Relaxed point defects in TbTa3O9 (C2/m)

Each is one defect in a periodic cell, named by the atoms that it adds and removes. Nearby atoms may have rearranged, and its site needn't be the most stable one. Unless it was free, the lattice is the bulk crystal's, which may come from another functional.

One interstitial H atom (HO54Ta18Tb6, charge +1), loosely relaxed in r2SCAN:
79
Lattice="-5.5283 0 7.8703 -8.2859 8.2591 0.0084 -8.2859 -8.2591 0.0084" pbc="T T T"
O -11.229 -5.041 0.025
Tb -5.597 -2.746 0.011
O -10.574 -0.083 0.014
H -9.606 0.041 0.013
Tb -13.937 0.067 0.018
O -8.671 2.53 0.018
O -5.273 5.129 0.006
Tb -5.383 2.813 0.069
Tb -11.169 3.013 0.057
O -9.798 -6.983 1.538
O -12.437 -1.368 1.473
O -12.513 1.29 1.516
O -4.139 1.351 1.527
O -6.768 1.502 1.585
O -9.772 6.947 1.581
O -6.726 -3.932 1.727
O -6.92 -1.341 1.657
O -15.084 -1.282 1.795
O -9.675 4.142 1.76
O -6.88 4.098 1.815
Ta -16.614 0.02 1.907
O -15.165 1.407 1.874
Ta -10.963 -5.48 2.03
Ta -8.353 -2.692 1.982
Ta -5.591 0.011 2.045
Ta -8.33 2.753 1.952
O -12.231 3.977 1.981
O -12.429 -4.157 2.081
O -9.567 -4.201 2.08
Ta -13.851 -2.763 2.081
O -9.832 -1.464 2.121
O -4.199 -1.423 2.064
O -9.832 1.431 2.069
Ta -13.869 2.822 2.087
Ta -11.021 5.547 2.12
Ta -11.091 0.036 2.164
O -11.026 -5.732 3.942
O -7.995 -2.69 3.891
O -16.87 -0.037 3.854
O -8.27 2.565 3.903
O -13.74 -2.568 3.954
O -11.393 0.059 4.02
O -5.644 0.135 3.953
O -13.776 2.791 3.977
O -10.881 5.613 3.994
Ta -8.252 -2.714 5.733
Ta -16.602 0.003 5.707
O -15.172 1.239 5.726
Ta -11.086 -5.464 5.831
O -15.028 -4.315 5.833
O -9.597 -4.145 5.844
O -9.571 -1.253 5.802
Ta -8.253 2.772 5.781
Ta -13.898 -2.779 5.872
O -15.509 -1.629 5.877
Ta -11.163 -0.007 5.936
Ta -5.573 0.018 5.897
Ta -13.878 2.707 5.935
O -9.482 4.294 5.852
Ta -11.135 5.478 5.886
O -12.397 6.9 6.034
O -12.313 -6.941 6.104
O -12.321 -4.014 6.096
O -12.346 4.01 6.099
O -12.407 -1.454 6.232
O -15.291 4.032 6.157
O -6.917 -1.371 6.258
O -7.092 1.217 6.278
O -9.733 1.467 6.338
O -17.885 1.388 6.372
O -12.353 1.444 6.352
O -18.064 -1.255 6.451
Tb -16.7 -2.668 7.788
Tb -8.4 -0.099 7.818
O -10.801 -5.185 7.87
O -8.742 -2.773 7.866
O -14.18 -2.729 7.875
O -10.712 -0.396 7.874
O -21.829 0.03 7.866

One interstitial H atom (HO54Ta18Tb6, charge -1), loosely relaxed in r2SCAN:
79
Lattice="-5.5283 0 7.8703 -8.2859 8.2591 0.0084 -8.2859 -8.2591 0.0084" pbc="T T T"
O -12.488 -4.264 1.438
O -4.279 -1.521 1.458
O -12.499 1.248 1.49
O -10.023 7.097 1.456
O -6.812 -1.44 1.646
O -9.839 -3.975 1.666
O -15.103 1.295 1.679
O -9.84 1.561 1.658
O -6.782 4.091 1.666
O -9.569 4.236 1.719
O -9.575 -6.892 1.848
O -9.505 -1.245 1.757
Ta -10.927 -5.621 1.941
O -14.838 -1.203 1.865
Ta -10.996 -0.045 1.938
Ta -8.314 2.795 1.934
Ta -11.048 5.455 1.945
O -6.799 -4.048 1.952
Ta -8.314 -2.734 1.959
O -12.125 -1.691 2.031
Ta -16.617 -0.253 2.048
O -3.99 1.139 1.996
O -6.812 1.447 1.978
O -12.259 3.89 2.008
Ta -13.774 -2.783 2.081
Ta -5.583 -0.003 2.102
Ta -13.917 2.7 2.076
H -16.753 -1.725 2.967
O -11.082 5.535 3.847
O -11.114 -5.513 3.857
O -8.342 -2.64 3.897
O -11.085 0.002 3.855
O -16.529 0.352 3.946
O -8.31 2.897 3.884
O -13.838 -2.941 3.956
O -5.577 -0.224 3.97
O -13.883 2.56 3.969
O -17.72 -1.577 5.74
Ta -11.126 -5.487 5.754
O -9.458 -4.382 5.765
Ta -8.293 -2.786 5.803
Ta -16.56 0.017 5.782
Ta -11.129 0.031 5.764
O -9.465 1.161 5.757
Ta -8.267 2.718 5.777
Ta -11.084 5.542 5.762
O -12.288 -4.005 5.926
Ta -13.882 -2.723 5.896
Ta -5.588 -0.007 5.934
O -12.307 1.496 5.898
O -6.764 1.509 5.944
Ta -13.874 2.783 5.895
O -12.28 6.993 5.92
O -15.057 -1.22 5.951
O -15.045 4.299 5.961
O -12.352 -6.929 6.116
O -12.354 -1.408 6.109
O -12.321 4.097 6.092
O -15.415 -3.934 6.187
O -7.161 -1.179 6.182
O -9.786 -1.501 6.311
O -18.052 1.265 6.342
O -15.408 1.607 6.278
O -9.745 4.004 6.305
O -10.874 -5.117 7.839
O -13.638 -2.873 7.838
Tb -11.223 -2.783 7.847
Tb -16.797 -2.739 7.838
O -19.078 -2.355 7.811
O -16.802 -0.433 7.842
Tb -8.567 0.014 7.83
O -10.87 0.421 7.818
O -8.482 2.316 7.817
O -13.563 2.655 7.848
Tb -11.181 2.75 7.841
O -16.85 5.06 7.808
O -21.901 -0.188 7.877
Tb -19.517 -0.014 7.87
Tb -16.859 2.772 7.868

One interstitial H atom (HO54Ta18Tb6, atomic moments summing to 0.6 μB), loosely relaxed in r2SCAN:
79
Lattice="-5.5283 0 7.8703 -8.2859 8.2591 0.0084 -8.2859 -8.2591 0.0084" pbc="T T T"
O -12.489 -4.26 1.444
O -4.238 -1.515 1.449
O -12.511 1.241 1.461
O -6.791 -1.446 1.64
O -6.776 4.07 1.647
O -9.915 7.086 1.599
O -9.853 -3.946 1.662
O -15.098 1.298 1.651
O -9.86 1.579 1.655
O -9.518 -6.791 1.813
O -9.517 -1.237 1.774
O -9.535 4.273 1.769
Ta -10.975 -5.567 1.938
O -14.999 -1.274 1.915
Ta -11.003 -0.028 1.946
Ta -8.323 2.799 1.936
Ta -11.057 5.448 1.948
O -6.802 -4.06 1.955
Ta -8.32 -2.722 1.95
O -12.191 -1.638 2.013
Ta -16.618 -0.064 1.975
O -3.956 1.136 1.991
O -6.804 1.447 1.966
O -12.245 3.881 2.018
Ta -13.807 -2.773 2.073
Ta -5.579 0.004 2.074
Ta -13.895 2.724 2.072
H -16.74 -1.884 3.286
O -11.098 -5.498 3.852
O -13.852 -2.964 3.946
O -8.333 -2.624 3.891
O -5.565 -0.233 3.948
O -11.079 0.021 3.855
O -16.565 0.21 3.916
O -8.323 2.895 3.883
O -11.076 5.538 3.855
O -13.872 2.527 3.954
Ta -11.123 -5.49 5.751
O -9.455 -4.374 5.778
Ta -8.283 -2.783 5.79
O -17.717 -1.606 5.764
Ta -16.558 -0.012 5.811
Ta -11.123 0.023 5.762
O -9.452 1.147 5.781
Ta -8.274 2.721 5.777
Ta -11.106 5.531 5.765
O -12.295 -4.019 5.929
Ta -13.879 -2.74 5.888
O -15.043 -1.223 5.928
Ta -5.593 0.005 5.883
O -12.299 1.488 5.924
O -6.756 1.522 5.903
Ta -13.877 2.772 5.885
O -15.045 4.287 5.933
O -12.291 6.988 5.942
O -12.345 -6.931 6.097
O -12.34 -1.421 6.09
O -12.332 4.088 6.08
O -15.425 -3.925 6.186
O -7.146 -1.175 6.189
O -15.424 1.595 6.227
O -9.772 -1.507 6.32
O -18.059 1.248 6.335
O -9.76 3.994 6.32
O -10.859 -5.109 7.836
O -13.642 -2.859 7.835
Tb -11.218 -2.771 7.82
Tb -16.811 -2.741 7.833
O -19.102 -2.352 7.824
O -16.768 -0.428 7.826
Tb -19.511 -0.02 7.838
Tb -8.556 0.003 7.832
O -10.856 0.406 7.826
O -8.457 2.315 7.817
O -13.609 2.657 7.839
Tb -11.203 2.739 7.822
Tb -16.85 2.76 7.843
O -16.8 5.064 7.82
O -21.927 -0.113 7.859

One O vacancy (O53Ta18Tb6, charge +2), loosely relaxed in r2SCAN:
77
Lattice="-5.5283 0 7.8703 -8.2859 8.2591 0.0084 -8.2859 -8.2591 0.0084" pbc="T T T"
O -3.105 -3.057 0.003
Tb -5.593 -2.622 0.044
Tb -2.915 0.005 0.003
Tb -5.588 2.622 0.036
O -12.401 -1.309 1.438
O -12.41 1.299 1.44
O -9.746 -6.945 1.611
O -9.794 -1.403 1.564
O -4.14 -1.399 1.648
O -9.801 1.411 1.565
O -9.756 6.953 1.617
O -4.126 1.386 1.651
O -9.659 -4.093 1.77
O -6.801 -1.416 1.822
O -15.078 -1.321 1.761
O -15.089 1.331 1.761
O -6.784 1.434 1.823
O -9.652 4.101 1.764
Ta -16.586 0.002 1.906
O -6.802 -4.026 2.04
Ta -8.325 -2.72 1.957
Ta -8.321 2.726 1.955
Ta -10.986 -5.493 2.06
O -12.292 -3.99 2.102
Ta -13.875 -2.801 2.119
Ta -11.035 0.001 2.088
Ta -5.566 0.001 2.117
Ta -13.876 2.804 2.115
O -12.28 3.972 2.111
O -6.817 4.045 2.056
Ta -10.989 5.489 2.055
O -10.943 -5.749 3.934
O -8.334 -2.55 3.899
O -16.657 0 3.92
O -11.019 -0.002 3.917
O -8.335 2.542 3.898
O -10.952 5.743 3.932
O -13.859 -2.499 3.996
O -5.46 0 4.001
O -13.879 2.508 3.994
Ta -11.137 -5.454 5.835
O -9.518 -4.292 5.805
O -12.37 -4.064 5.803
Ta -8.273 -2.773 5.783
Ta -16.588 -0.003 5.758
Ta -8.268 2.763 5.78
O -12.353 4.036 5.804
O -9.509 4.296 5.81
Ta -11.133 5.441 5.831
Ta -13.877 -2.739 5.917
Ta -11.136 -0.003 5.893
Ta -5.569 -0.012 5.935
Ta -13.881 2.728 5.916
O -15.186 -4.124 6.083
O -12.319 -1.458 6.07
O -12.351 1.423 6.062
O -15.19 4.115 6.099
O -12.318 6.928 6.149
O -12.32 -6.938 6.153
O -9.648 -1.391 6.222
O -6.986 -1.33 6.212
O -7.003 1.307 6.217
O -9.672 1.409 6.218
O -15.343 -1.411 6.287
O -15.345 1.404 6.293
O -17.931 -1.292 6.481
O -17.933 1.287 6.482
O -10.869 -5.047 7.873
Tb -16.801 -2.916 7.874
O -13.517 -2.827 7.872
O -21.906 -0.006 7.883
Tb -19.477 -0.007 7.871
O -10.948 0.002 7.875
O -13.508 2.825 7.874
Tb -16.801 2.91 7.876
O -8.623 3.048 7.871
O -10.873 5.042 7.873
